Relaxed structures from a DFT study of an adlayer of acac on Ru(0001)

They can include metastable forms and reference structures, such as a clean host or a free molecule. Learned potentials proposed many of the starting structures, and made any amorphous part.

A slab (C30H42O12Ru100), relaxed in rev-vdW-DF2 with the first 50 atoms held:
184
Lattice="13.5531 0 0 -6.7765 11.7373 0 0 0 27.5" pbc="T T F"
Ru 0 1.565 6
Ru 2.711 1.565 6
Ru 5.421 1.565 6
Ru 8.132 1.565 6
Ru 10.842 1.565 6
Ru -1.355 3.912 6
Ru 1.355 3.912 6
Ru 4.066 3.912 6
Ru 6.777 3.912 6
Ru 9.487 3.912 6
Ru -2.711 6.26 6
Ru 0 6.26 6
Ru 2.711 6.26 6
Ru 5.421 6.26 6
Ru 8.132 6.26 6
Ru -4.066 8.607 6
Ru -1.355 8.607 6
Ru 1.355 8.607 6
Ru 4.066 8.607 6
Ru 6.776 8.607 6
Ru -5.421 10.955 6
Ru -2.711 10.955 6
Ru 0 10.955 6
Ru 2.711 10.955 6
Ru 5.421 10.955 6
Ru 1.355 0.782 8.138
Ru 4.066 0.782 8.138
Ru 6.777 0.782 8.138
Ru 9.487 0.782 8.138
Ru 12.198 0.782 8.138
Ru 0 3.13 8.138
Ru 2.711 3.13 8.138
Ru 5.421 3.13 8.138
Ru 8.132 3.13 8.138
Ru 10.843 3.13 8.138
Ru -1.355 5.477 8.138
Ru 1.355 5.477 8.138
Ru 4.066 5.477 8.138
Ru 6.777 5.477 8.138
Ru 9.487 5.477 8.138
Ru -2.711 7.825 8.138
Ru 0 7.825 8.138
Ru 2.711 7.825 8.138
Ru 5.421 7.825 8.138
Ru 8.132 7.825 8.138
Ru -4.066 10.172 8.138
Ru -1.355 10.172 8.138
Ru 1.355 10.172 8.138
Ru 4.066 10.172 8.138
Ru 6.777 10.172 8.138
Ru -0.02 1.564 10.275
Ru 2.715 1.573 10.259
Ru 5.418 1.572 10.285
Ru 8.138 1.561 10.275
Ru 10.844 1.563 10.295
Ru -1.358 3.913 10.286
Ru 1.358 3.923 10.263
Ru 4.071 3.902 10.297
Ru 6.782 3.91 10.283
Ru 9.481 3.911 10.295
Ru -2.706 6.249 10.262
Ru 8.136 6.248 10.276
Ru -0.002 6.264 10.265
Ru 2.715 6.255 10.266
Ru 5.424 6.254 10.273
Ru -4.076 8.615 10.261
Ru -1.346 8.622 10.278
Ru 1.356 8.618 10.283
Ru 4.064 8.612 10.264
Ru 6.769 8.615 10.281
Ru -2.697 10.949 10.261
Ru 0.001 10.95 10.302
Ru -5.431 10.956 10.278
Ru 2.701 10.953 10.304
Ru 5.431 10.956 10.307
Ru 1.353 0.793 12.276
Ru 4.044 0.782 12.326
Ru 6.736 0.796 12.335
Ru 9.477 0.784 12.348
Ru 2.693 3.129 12.345
Ru 5.398 3.101 12.315
Ru 0.039 3.152 12.318
Ru -1.309 5.456 12.303
Ru 1.341 5.471 12.296
Ru -2.729 7.85 12.295
Ru 0.029 7.787 12.323
Ru 2.718 7.802 12.323
Ru 5.429 7.831 12.332
Ru 8.134 7.843 12.281
Ru -4.075 10.181 12.296
Ru 4.07 10.185 12.345
Ru 12.216 0.801 12.376
Ru 8.123 3.14 12.428
Ru 10.853 3.156 12.358
Ru 4.063 5.431 12.38
Ru 6.793 5.47 12.36
Ru 9.519 5.532 12.362
Ru -1.372 10.146 12.379
Ru 1.329 10.127 12.397
Ru 6.832 10.17 12.385
H -1.996 7.412 13.959
O -3.919 11.732 13.997
O 1.258 2.578 14.101
H 3.504 5.113 14.173
H 3.516 10.519 14.182
H 6.473 0.426 14.321
O 0.066 7.012 14.281
O 9.219 0.982 14.366
C 8.205 1.855 14.365
O 6.707 5.68 14.444
O 9.523 5.95 14.448
C 5.511 6.226 14.431
O 3.028 7.775 14.373
C 4.191 8.39 14.435
O 12.38 0.904 14.455
O 10.826 3.387 14.479
C 5.432 7.668 14.482
C -2.826 7.967 14.547
O -1.627 9.997 14.498
O 1.181 10.009 14.501
C 8.446 3.277 14.574
O 7.245 10.074 14.572
H 6.333 8.198 14.787
C 4.183 9.837 14.819
C 6.886 1.33 14.867
H 6.131 2.122 14.9
C 4.375 5.37 14.895
H 5.178 10.265 14.915
H 7.629 3.829 15.047
C 9.764 3.571 15.12
C -3.764 7.037 15.07
H 3.973 1.962 15.166
H 4.776 4.407 15.234
C -2.285 9.143 15.175
C 2.741 0.24 15.274
C 0.923 2.923 15.325
H 1.722 4.892 15.399
C 0.115 7.235 15.549
C 12.452 1.432 15.605
H 3.802 5.891 15.678
C 1.093 9.602 15.694
C -6.002 10.47 15.744
H -0.605 5.221 15.838
H 3.629 9.939 15.766
H 4.724 0.555 15.935
H 7.037 0.92 15.882
C 3.787 1.126 15.861
H 2.842 3.627 15.932
C -0.149 2.395 16.024
C 1.795 3.95 15.97
C -5.006 11.408 16.083
H 10.428 1.149 16.175
C 0.632 8.358 16.19
H 8.064 6.695 16.264
C 8.997 7.27 16.329
H 2.014 11.445 16.346
C -0.535 6.162 16.398
H -4.786 8.331 16.446
C 11.421 0.986 16.616
C 9.843 3.929 16.579
H -1.565 6.476 16.635
H 6.181 9.027 16.664
C -2.371 9.409 16.66
H 10.843 4.299 16.84
H 9.076 4.673 16.823
C 1.484 10.595 16.786
H 4.72 11.643 16.787
H 3.511 1.496 16.858
H -3.361 9.807 16.925
C 6.821 9.87 16.946
H -1.619 10.16 16.927
H -0.265 2.758 17.047
H 1.514 4.139 17.014
H -4.952 11.677 17.14
H 9.625 3.032 17.181
H -3.994 6.952 17.223
H -0.005 6.006 17.349
H 0.606 8.3 17.281
H -2.197 8.499 17.25
H 0.581 10.962 17.304
H 6.203 10.638 17.433
H 11.518 1.507 17.577
H 2.11 10.111 17.552
H 7.541 9.531 17.707

A slab (C30H42O12Ru100), relaxed in rev-vdW-DF2 with the first 50 atoms held:
184
Lattice="13.5531 0 0 -6.7765 11.7373 0 0 0 27.5" pbc="T T F"
Ru 0 1.565 6
Ru 2.711 1.565 6
Ru 5.421 1.565 6
Ru 8.132 1.565 6
Ru 10.842 1.565 6
Ru -1.355 3.912 6
Ru 1.355 3.912 6
Ru 4.066 3.912 6
Ru 6.777 3.912 6
Ru 9.487 3.912 6
Ru -2.711 6.26 6
Ru 0 6.26 6
Ru 2.711 6.26 6
Ru 5.421 6.26 6
Ru 8.132 6.26 6
Ru -4.066 8.607 6
Ru -1.355 8.607 6
Ru 1.355 8.607 6
Ru 4.066 8.607 6
Ru 6.776 8.607 6
Ru -5.421 10.955 6
Ru -2.711 10.955 6
Ru 0 10.955 6
Ru 2.711 10.955 6
Ru 5.421 10.955 6
Ru 1.355 0.782 8.138
Ru 4.066 0.782 8.138
Ru 6.777 0.782 8.138
Ru 9.487 0.782 8.138
Ru 12.198 0.782 8.138
Ru 0 3.13 8.138
Ru 2.711 3.13 8.138
Ru 5.421 3.13 8.138
Ru 8.132 3.13 8.138
Ru 10.843 3.13 8.138
Ru -1.355 5.477 8.138
Ru 1.355 5.477 8.138
Ru 4.066 5.477 8.138
Ru 6.777 5.477 8.138
Ru 9.487 5.477 8.138
Ru -2.711 7.825 8.138
Ru 0 7.825 8.138
Ru 2.711 7.825 8.138
Ru 5.421 7.825 8.138
Ru 8.132 7.825 8.138
Ru -4.066 10.172 8.138
Ru -1.355 10.172 8.138
Ru 1.355 10.172 8.138
Ru 4.066 10.172 8.138
Ru 6.777 10.172 8.138
Ru 6.781 3.924 10.249
Ru 0.003 10.944 10.244
Ru -0.002 1.558 10.279
Ru 2.714 1.567 10.258
Ru 5.418 1.576 10.274
Ru 8.135 1.575 10.276
Ru 10.838 1.564 10.278
Ru -1.363 3.914 10.274
Ru 1.348 3.914 10.275
Ru 4.067 3.91 10.257
Ru 9.486 3.908 10.282
Ru 0 6.247 10.291
Ru -2.716 6.261 10.277
Ru 2.697 6.25 10.254
Ru 5.433 6.252 10.278
Ru 8.124 6.269 10.302
Ru -4.074 8.609 10.3
Ru -1.357 8.599 10.281
Ru 1.36 8.6 10.288
Ru 4.048 8.602 10.26
Ru 6.792 8.607 10.277
Ru -2.711 10.949 10.299
Ru -5.405 10.961 10.265
Ru 2.729 10.953 10.294
Ru 5.411 10.958 10.278
Ru 6.792 0.741 12.277
Ru 1.392 0.804 12.294
Ru 4.084 0.799 12.345
Ru 0.003 3.098 12.346
Ru 2.709 3.134 12.29
Ru 8.134 3.129 12.305
Ru 10.812 3.123 12.309
Ru 4.058 5.489 12.314
Ru -2.722 7.828 12.336
Ru 5.421 7.879 12.294
Ru 4.095 10.114 12.347
Ru -1.302 10.176 12.314
Ru 1.351 10.171 12.303
Ru 6.792 10.232 12.323
Ru 9.487 0.787 12.379
Ru 12.213 0.804 12.358
Ru 5.407 3.103 12.413
Ru 1.382 5.442 12.378
Ru 6.756 5.434 12.382
Ru 9.464 5.43 12.353
Ru -1.377 5.461 12.41
Ru 0.008 7.809 12.357
Ru 2.702 7.791 12.437
Ru 8.112 7.849 12.385
Ru -4.055 10.173 12.371
O 0.025 10.891 14.02
O 4.727 8.837 14.098
H 4.463 6.346 14.218
C 3.42 6.808 14.248
O 4.576 1.052 14.342
C 6.284 2.799 14.342
H 8.829 5.491 14.307
C 4.834 2.371 14.376
O 0.03 2.933 14.444
C -2.626 6.251 14.358
O -2.803 7.568 14.357
O 7.862 7.823 14.444
C 3.513 8.263 14.384
O -4.027 10.391 14.397
O 6.693 10.461 14.416
O 9.294 0.824 14.525
C 12.389 0.853 14.514
O 1.561 5.373 14.549
C -1.27 5.718 14.541
O -0.012 7.748 14.5
H 6.904 1.942 14.648
O 6.622 5.153 14.56
H 11.326 1.039 14.806
H 2.828 2.984 14.909
C 9.78 5.442 14.914
C -0.417 1.991 15.133
C 6.61 4.007 15.088
H 10.051 4.394 15.085
H -1.226 4.766 15.079
C 2.508 6.015 15.074
C -0.46 6.773 15.143
C 6.006 11.26 15.079
C 3.87 3.139 15.245
H 4.096 4.209 15.22
H 2.764 10.099 15.157
H -1.744 9.694 15.331
C -0.031 11 15.321
H 1.668 8.718 15.415
C 2.719 9.03 15.405
C -4.339 10.306 15.623
C 8.747 0.802 15.676
C 7.867 8.175 15.661
H 9.469 5.935 15.855
H 5.995 7.197 16.033
C -1.081 10.209 16.037
C 7.606 0.069 16.07
H 3.522 0.37 16.081
H 1.776 0.498 16.218
H 9.565 2.671 16.345
H 3.941 2.779 16.293
C -4.951 9.216 16.261
H 5.227 9.756 16.347
H 3.148 8.898 16.419
C 5.596 10.785 16.449
C -4.145 11.572 16.431
C -0.282 2.181 16.626
C 6.834 3.889 16.576
C 2.752 5.915 16.556
C -0.395 6.784 16.646
C 6.924 7.414 16.578
C 9.432 1.649 16.733
H -0.597 9.459 16.68
H -1.668 10.865 16.692
H 0.576 2.834 16.836
H 3.83 5.818 16.759
H 10.437 1.255 16.941
H 6.767 2.843 16.9
H 7.812 4.301 16.868
H 7.37 6.451 16.86
H 4.829 11.415 16.913
H -1.194 2.688 16.991
H 2.213 5.062 16.986
H -0.185 5.777 17.033
H -1.393 7.082 17.015
H 0.343 7.5 17.026
H 7.369 0.115 17.136
H 6.063 4.473 17.105
H 2.427 6.839 17.06
H 6.483 10.741 17.101
H -0.185 1.245 17.184
H -5.096 9.328 17.337
H 6.706 7.976 17.496
H -4.114 11.383 17.514
H 8.873 1.69 17.677

A slab (C30H42O12Ru100), relaxed in rev-vdW-DF2 with the first 50 atoms held:
184
Lattice="13.5531 0 0 -6.7765 11.7373 0 0 0 27.5" pbc="T T F"
Ru 0 1.565 6
Ru 2.711 1.565 6
Ru 5.421 1.565 6
Ru 8.132 1.565 6
Ru 10.842 1.565 6
Ru -1.355 3.912 6
Ru 1.355 3.912 6
Ru 4.066 3.912 6
Ru 6.777 3.912 6
Ru 9.487 3.912 6
Ru -2.711 6.26 6
Ru 0 6.26 6
Ru 2.711 6.26 6
Ru 5.421 6.26 6
Ru 8.132 6.26 6
Ru -4.066 8.607 6
Ru -1.355 8.607 6
Ru 1.355 8.607 6
Ru 4.066 8.607 6
Ru 6.776 8.607 6
Ru -5.421 10.955 6
Ru -2.711 10.955 6
Ru 0 10.955 6
Ru 2.711 10.955 6
Ru 5.421 10.955 6
Ru 1.355 0.782 8.138
Ru 4.066 0.782 8.138
Ru 6.777 0.782 8.138
Ru 9.487 0.782 8.138
Ru 12.198 0.782 8.138
Ru 0 3.13 8.138
Ru 2.711 3.13 8.138
Ru 5.421 3.13 8.138
Ru 8.132 3.13 8.138
Ru 10.843 3.13 8.138
Ru -1.355 5.477 8.138
Ru 1.355 5.477 8.138
Ru 4.066 5.477 8.138
Ru 6.777 5.477 8.138
Ru 9.487 5.477 8.138
Ru -2.711 7.825 8.138
Ru 0 7.825 8.138
Ru 2.711 7.825 8.138
Ru 5.421 7.825 8.138
Ru 8.132 7.825 8.138
Ru -4.066 10.172 8.138
Ru -1.355 10.172 8.138
Ru 1.355 10.172 8.138
Ru 4.066 10.172 8.138
Ru 6.777 10.172 8.138
Ru -0.019 1.564 10.272
Ru 2.719 1.57 10.258
Ru 5.423 1.572 10.286
Ru 8.139 1.564 10.277
Ru 10.844 1.566 10.3
Ru -1.36 3.916 10.289
Ru 1.359 3.921 10.261
Ru 4.071 3.902 10.283
Ru 6.782 3.909 10.271
Ru 9.481 3.914 10.307
Ru -2.71 6.248 10.272
Ru -0.004 6.265 10.265
Ru 2.718 6.253 10.254
Ru 5.42 6.265 10.275
Ru 8.135 6.254 10.272
Ru -4.076 8.611 10.261
Ru -1.348 8.619 10.278
Ru 1.357 8.618 10.281
Ru 4.074 8.609 10.27
Ru 6.764 8.61 10.295
Ru -2.696 10.948 10.259
Ru -5.432 10.951 10.279
Ru 0.005 10.952 10.301
Ru 2.704 10.955 10.303
Ru 5.435 10.956 10.309
Ru 1.355 0.791 12.272
Ru 4.053 0.772 12.324
Ru 6.739 0.801 12.338
Ru 2.693 3.127 12.337
Ru 5.403 3.121 12.31
Ru 0.039 3.158 12.31
Ru 4.081 5.435 12.35
Ru -1.31 5.456 12.309
Ru 1.344 5.471 12.289
Ru 6.79 5.47 12.299
Ru 0.032 7.789 12.323
Ru 2.724 7.788 12.307
Ru 8.124 7.823 12.294
Ru -2.733 7.852 12.311
Ru -4.07 10.181 12.295
Ru 4.081 10.187 12.337
Ru 9.484 0.789 12.351
Ru 12.224 0.805 12.379
Ru 10.855 3.163 12.365
Ru 9.494 5.541 12.39
Ru 5.447 7.788 12.409
Ru -1.365 10.147 12.371
Ru 1.339 10.129 12.393
Ru 6.831 10.161 12.391
Ru 8.112 3.156 12.462
O 1.369 2.599 14.039
H -1.998 7.408 13.954
O -3.902 11.695 14.001
H 3.518 10.431 14.174
O 0.082 7.062 14.293
O 2.991 7.733 14.33
C 4.192 8.292 14.349
H 6.488 0.446 14.365
O 9.226 1.014 14.365
C 8.205 1.884 14.367
O 4.436 5.295 14.447
O 12.544 0.985 14.454
O 10.834 3.396 14.489
O 9.422 6.045 14.533
O -1.569 10.004 14.475
O 1.221 10.039 14.493
C 8.454 3.31 14.603
C 5.387 7.478 14.597
C -2.79 7.988 14.578
O 7.247 10 14.565
C 4.224 9.742 14.76
H 5.226 10.162 14.811
C 6.897 1.353 14.901
H 6.133 2.137 14.933
C 9.779 3.581 15.142
H 7.645 3.816 15.136
C 5.164 6.127 15.057
H 6.21 8.014 15.071
H 3.942 1.945 15.158
H 1.853 5.008 15.198
C -3.716 7.083 15.16
C -2.208 9.16 15.181
C 2.733 0.203 15.272
C 1.091 3.015 15.257
C 12.636 1.521 15.6
H 3.04 3.81 15.644
C 0.186 7.27 15.556
C 1.17 9.631 15.689
H 3.726 9.834 15.74
C -5.998 10.4 15.736
C 1.988 4.083 15.791
H 7.068 0.961 15.92
C 3.741 1.128 15.87
H -0.502 5.246 15.854
H 4.686 0.579 16.004
C 0.04 2.495 15.996
C -5.01 11.345 16.078
H 10.648 1.014 16.165
H 6.857 5.44 16.153
C 0.723 8.387 16.192
C 5.792 5.659 16.342
H 2.122 11.469 16.305
C -0.422 6.184 16.42
C 9.246 7.293 16.531
C 11.64 1.054 16.636
C 9.886 3.905 16.607
H 8.296 6.755 16.604
H 5.307 4.734 16.681
H -1.445 6.486 16.699
H -4.475 8.352 16.74
C -2.23 9.47 16.662
H 3.417 1.529 16.84
H 5.73 9.895 16.819
C 1.6 10.625 16.766
H 1.796 4.299 16.85
H 10.891 4.271 16.855
H 9.127 4.641 16.894
H 6.993 8.684 16.932
C 6.816 9.767 16.913
H -1.448 10.209 16.866
H 11.893 0.035 16.96
H -0.061 2.877 17.014
H -3.197 9.906 16.953
H 5.741 6.427 17.127
H -4.964 11.625 17.131
H 9.685 2.989 17.187
H 0.145 6.024 17.348
H -3.633 6.905 17.312
H 0.737 8.319 17.283
H -2.051 8.581 17.278
H 0.715 11.001 17.309
H 11.628 1.698 17.525
H 2.244 10.139 17.516
H 7.143 10.188 17.872

A slab (C35H49O14Ru100), relaxed in rev-vdW-DF2 with the first 50 atoms held:
198
Lattice="13.5531 0 0 -6.7765 11.7373 0 0 0 27.5" pbc="T T F"
Ru 0 1.565 6
Ru 2.711 1.565 6
Ru 5.421 1.565 6
Ru 8.132 1.565 6
Ru 10.842 1.565 6
Ru -1.355 3.912 6
Ru 1.355 3.912 6
Ru 4.066 3.912 6
Ru 6.777 3.912 6
Ru 9.487 3.912 6
Ru -2.711 6.26 6
Ru 0 6.26 6
Ru 2.711 6.26 6
Ru 5.421 6.26 6
Ru 8.132 6.26 6
Ru -4.066 8.607 6
Ru -1.355 8.607 6
Ru 1.355 8.607 6
Ru 4.066 8.607 6
Ru 6.776 8.607 6
Ru -5.421 10.955 6
Ru -2.711 10.955 6
Ru 0 10.955 6
Ru 2.711 10.955 6
Ru 5.421 10.955 6
Ru 1.355 0.782 8.138
Ru 4.066 0.782 8.138
Ru 6.777 0.782 8.138
Ru 9.487 0.782 8.138
Ru 12.198 0.782 8.138
Ru 0 3.13 8.138
Ru 2.711 3.13 8.138
Ru 5.421 3.13 8.138
Ru 8.132 3.13 8.138
Ru 10.843 3.13 8.138
Ru -1.355 5.477 8.138
Ru 1.355 5.477 8.138
Ru 4.066 5.477 8.138
Ru 6.777 5.477 8.138
Ru 9.487 5.477 8.138
Ru -2.711 7.825 8.138
Ru 0 7.825 8.138
Ru 2.711 7.825 8.138
Ru 5.421 7.825 8.138
Ru 8.132 7.825 8.138
Ru -4.066 10.172 8.138
Ru -1.355 10.172 8.138
Ru 1.355 10.172 8.138
Ru 4.066 10.172 8.138
Ru 6.777 10.172 8.138
Ru 10.852 1.564 10.244
Ru 9.511 3.908 10.236
Ru -0.002 1.571 10.3
Ru 2.702 1.569 10.29
Ru 5.418 1.57 10.262
Ru 8.12 1.559 10.26
Ru -1.358 3.905 10.269
Ru 1.37 3.908 10.274
Ru 4.069 3.899 10.294
Ru 6.751 3.91 10.255
Ru -2.712 6.261 10.283
Ru 0.002 6.279 10.282
Ru 2.703 6.264 10.277
Ru 5.411 6.276 10.257
Ru 8.13 6.257 10.253
Ru -4.055 8.603 10.273
Ru -1.35 8.597 10.317
Ru 1.341 8.613 10.298
Ru 4.076 8.598 10.282
Ru 6.768 8.623 10.286
Ru -2.712 10.947 10.269
Ru -5.43 10.955 10.301
Ru 0.005 10.952 10.296
Ru 2.71 10.951 10.26
Ru 5.437 10.962 10.278
Ru 4.06 0.776 12.322
Ru 6.792 0.8 12.306
Ru 9.46 0.811 12.307
Ru 0.009 3.169 12.329
Ru 8.115 3.174 12.259
Ru 9.449 5.407 12.297
Ru -1.352 5.463 12.303
Ru 1.339 5.469 12.306
Ru 6.731 5.462 12.261
Ru 2.724 7.812 12.344
Ru 8.126 7.826 12.311
Ru -4.076 10.145 12.332
Ru 1.406 10.23 12.347
Ru 4.055 10.199 12.288
Ru 1.361 0.803 12.374
Ru 12.182 0.822 12.37
Ru 2.756 3.135 12.38
Ru 5.477 3.099 12.395
Ru 10.831 3.128 12.433
Ru 4.015 5.472 12.357
Ru -2.754 7.766 12.366
Ru 0.005 7.788 12.417
Ru 5.472 7.818 12.383
Ru -1.332 10.174 12.382
Ru 6.729 10.195 12.386
H 8.179 6.714 13.797
O 8.762 4.215 14.009
O 0.114 4.637 14.01
H 4.642 5.621 14.018
H -0.544 10.101 14.011
O 3.096 10.465 14.089
H 9.024 1.734 14.334
C 10.05 2.195 14.257
C 9.976 3.659 14.343
C -2.748 10.87 14.311
C 3.922 0.59 14.425
H 6.599 5.127 14.449
O 2.906 7.779 14.426
O -3.881 10.176 14.36
O 6.328 10.269 14.417
O 1.54 0.878 14.523
O 12.041 0.968 14.533
O 5.976 2.661 14.548
O 3.028 3.246 14.493
C 3.548 5.529 14.515
O -3.029 7.561 14.456
O 5.819 7.611 14.51
O -0.007 7.64 14.602
C 8.173 7.623 14.556
C -1.498 10.189 14.734
H 4.788 1.043 14.919
H -1.711 9.168 15.046
C 2.647 0.862 15.102
C 11.048 1.506 15.079
H -2.68 5.475 15.068
C 3.197 6.773 15.143
C 3.334 4.278 15.18
C -4.09 7.713 15.155
C 6.895 7.691 15.192
C 0.177 4.624 15.32
H -0.349 2.557 15.416
C 10.651 4.459 15.418
C 3.278 10.314 15.362
C 6.552 3.271 15.522
C 6.635 4.764 15.495
H -0.992 10.804 15.495
C 5.84 10.421 15.572
H 1.328 9.589 15.701
H 1.295 2.898 15.81
H -1.973 4.003 15.753
C -0.037 7.126 15.757
H 1.487 11.328 15.936
C 0.279 3.277 15.95
H 7.555 5.127 15.962
H 5.768 5.197 16.013
C 4.499 10.245 16.021
C 0.103 5.755 16.107
C 1.988 10.362 16.118
H 9.971 4.531 16.291
H -5.738 10.477 16.377
H 0.12 0.233 16.535
C 2.743 0.837 16.607
C 10.871 1.488 16.571
C 3.136 7.008 16.631
C -3.83 7.915 16.625
C 6.825 10.877 16.621
C 7.065 2.678 16.695
C 3.511 4.039 16.66
C 6.701 7.767 16.689
H -0.535 9.033 16.739
O 6.018 0.536 16.813
H 9.915 1 16.817
H 4.079 3.108 16.774
H -2.754 7.839 16.798
H 2.894 8.059 16.806
H 3.717 1.212 16.935
H 5.662 8.035 16.897
H -4.16 8.916 16.946
H -4.047 11.511 16.9
H 10.784 2.516 16.951
H 0.031 3.296 17.021
C -0.197 8.024 16.983
H 11.691 0.973 17.079
H 1.915 1.343 17.115
H 2.384 6.373 17.114
H 4.105 6.794 17.101
H 4.403 10.247 17.109
H 2.55 3.913 17.182
H 4.07 4.832 17.159
H 0.093 5.558 17.181
H 6.924 6.796 17.156
H 9.205 7.169 17.245
H 7.354 8.505 17.158
H 2.107 10.219 17.2
C 6.791 1.409 17.276
H 7.636 3.364 17.326
H 0.765 8.104 17.509
H 6.528 10.615 17.646
H -0.899 7.566 17.695
C 7.432 1.128 18.634
H 7.798 0.092 18.655
H 8.251 1.817 18.883
H 6.658 1.209 19.415

A slab (C35H49O14Ru100), relaxed in rev-vdW-DF2 with the first 50 atoms held:
198
Lattice="13.5531 0 0 -6.7765 11.7373 0 0 0 27.5" pbc="T T F"
Ru 0 1.565 6
Ru 2.711 1.565 6
Ru 5.421 1.565 6
Ru 8.132 1.565 6
Ru 10.842 1.565 6
Ru -1.355 3.912 6
Ru 1.355 3.912 6
Ru 4.066 3.912 6
Ru 6.777 3.912 6
Ru 9.487 3.912 6
Ru -2.711 6.26 6
Ru 0 6.26 6
Ru 2.711 6.26 6
Ru 5.421 6.26 6
Ru 8.132 6.26 6
Ru -4.066 8.607 6
Ru -1.355 8.607 6
Ru 1.355 8.607 6
Ru 4.066 8.607 6
Ru 6.776 8.607 6
Ru -5.421 10.955 6
Ru -2.711 10.955 6
Ru 0 10.955 6
Ru 2.711 10.955 6
Ru 5.421 10.955 6
Ru 1.355 0.782 8.138
Ru 4.066 0.782 8.138
Ru 6.777 0.782 8.138
Ru 9.487 0.782 8.138
Ru 12.198 0.782 8.138
Ru 0 3.13 8.138
Ru 2.711 3.13 8.138
Ru 5.421 3.13 8.138
Ru 8.132 3.13 8.138
Ru 10.843 3.13 8.138
Ru -1.355 5.477 8.138
Ru 1.355 5.477 8.138
Ru 4.066 5.477 8.138
Ru 6.777 5.477 8.138
Ru 9.487 5.477 8.138
Ru -2.711 7.825 8.138
Ru 0 7.825 8.138
Ru 2.711 7.825 8.138
Ru 5.421 7.825 8.138
Ru 8.132 7.825 8.138
Ru -4.066 10.172 8.138
Ru -1.355 10.172 8.138
Ru 1.355 10.172 8.138
Ru 4.066 10.172 8.138
Ru 6.777 10.172 8.138
Ru 0.007 1.552 10.247
Ru -2.707 6.264 10.241
Ru 2.713 1.556 10.29
Ru 5.424 1.558 10.307
Ru 8.117 1.565 10.309
Ru 10.831 1.57 10.255
Ru -1.357 3.907 10.258
Ru 1.361 3.917 10.265
Ru 4.069 3.918 10.267
Ru 6.778 3.915 10.275
Ru 9.485 3.9 10.269
Ru 0.006 6.263 10.266
Ru 2.715 6.258 10.26
Ru 5.41 6.261 10.27
Ru 8.127 6.267 10.271
Ru -4.06 8.613 10.294
Ru -1.352 8.595 10.281
Ru 1.344 8.629 10.279
Ru 4.075 8.608 10.257
Ru 6.775 8.614 10.285
Ru -5.418 10.945 10.296
Ru 2.709 10.938 10.294
Ru 5.423 10.948 10.277
Ru -2.717 10.961 10.291
Ru 0.009 10.973 10.304
Ru 1.326 0.8 12.344
Ru 9.491 0.764 12.337
Ru 12.204 0.796 12.292
Ru 2.673 3.148 12.309
Ru 5.413 3.149 12.321
Ru 10.873 3.141 12.332
Ru 0.006 3.16 12.274
Ru -1.323 5.442 12.28
Ru 1.312 5.439 12.298
Ru 6.757 5.495 12.337
Ru 9.525 5.456 12.277
Ru -2.685 7.76 12.343
Ru 5.408 7.816 12.285
Ru 8.112 7.836 12.331
Ru 2.687 7.869 12.332
Ru -1.349 10.126 12.313
Ru 4.047 0.808 12.38
Ru 6.76 0.837 12.426
Ru 8.148 3.171 12.363
Ru 0.039 7.767 12.364
Ru 4.084 10.111 12.355
Ru -4.01 10.167 12.373
Ru 1.298 10.181 12.397
Ru 6.782 10.163 12.377
Ru 4.047 5.493 12.474
H 8.831 6.068 13.929
H 3.365 7.278 13.882
H 9.469 0.024 14.035
H -1.413 11.067 13.962
H 6.996 7.68 14.206
O 5.149 3.299 14.305
C 4.133 4.161 14.326
H 8.71 8.36 14.305
O 3.784 0.861 14.436
C 12.296 0.946 14.414
O 1.076 1.247 14.429
C 11.052 1.641 14.404
O 11.025 2.959 14.399
O -2.519 7.296 14.421
O 4.146 9.819 14.442
O -3.717 10.017 14.448
H 2.439 2.744 14.456
O 8.278 3.469 14.477
C 9.614 5.422 14.478
O 6.735 5.54 14.486
O 0.459 7.133 14.454
C 2.634 8.03 14.508
C -1.379 10.062 14.531
O 0.97 10.177 14.526
O 6.876 10.256 14.493
O 6.819 1.032 14.571
C 4.397 5.576 14.628
C 9.798 0.908 14.724
H 5.513 11.63 14.719
C -0.049 1.61 14.871
H 8.957 1.575 14.88
C 2.85 3.659 14.934
C 7.777 8.12 14.877
H 2.078 4.436 14.952
C -2.885 6.206 14.998
C 8.962 4.311 15.125
C 1.524 7.343 15.127
C 3.418 9.03 15.143
C -2.658 9.816 15.125
C 5.711 5.76 15.171
H 3.615 6.007 15.25
C -0.107 9.951 15.165
H -0.244 3.661 15.372
C 7.22 9.402 15.384
H 9.977 0.258 15.596
H 8.047 7.377 15.634
C 3.965 0.883 15.693
C 6.483 1.111 15.796
C -0.121 2.7 15.902
H 3.08 3.334 15.968
H -1.061 6.208 16.064
H -4.695 11.649 16.133
C -2.074 5.814 16.205
C 5.189 1.099 16.341
H -2.037 4.726 16.326
H 1.151 5.677 16.404
H 0.799 2.739 16.494
C 1.554 6.696 16.502
C -2.897 9.373 16.545
C 2.776 0.618 16.597
H -0.982 2.546 16.564
C 8.928 4.199 16.63
C 5.834 6.069 16.638
C 3.526 9.286 16.622
C 0.039 9.639 16.629
H 8.321 1.863 16.687
H -2.429 8.4 16.728
H -3.977 9.298 16.714
H 8.13 0.123 16.78
C 7.588 1.075 16.847
H 2.218 1.544 16.779
C 7.098 9.556 16.774
H 7.936 3.842 16.933
H 2.563 6.629 16.923
H 5.369 7.044 16.856
H -0.429 8.677 16.866
H 4.592 9.193 16.892
H 1.096 9.609 16.901
H 3.254 10.328 16.854
H 9.68 3.474 16.983
H 6.88 6.094 16.961
O 12.955 0.006 17.07
H 9.13 5.16 17.117
H -2.497 6.249 17.126
H 5.29 5.305 17.218
H 0.911 7.217 17.226
H 2.934 8.612 17.246
H -0.466 10.404 17.235
H -2.481 10.089 17.265
H 5.137 1.12 17.43
H 7.446 8.702 17.359
C 6.618 10.672 17.532
H 3.104 0.241 17.575
H 7.177 1.174 17.86
C 6.656 10.522 19.053
H 6.946 9.518 19.392
H 5.668 10.777 19.462
H -6.183 11.255 19.461
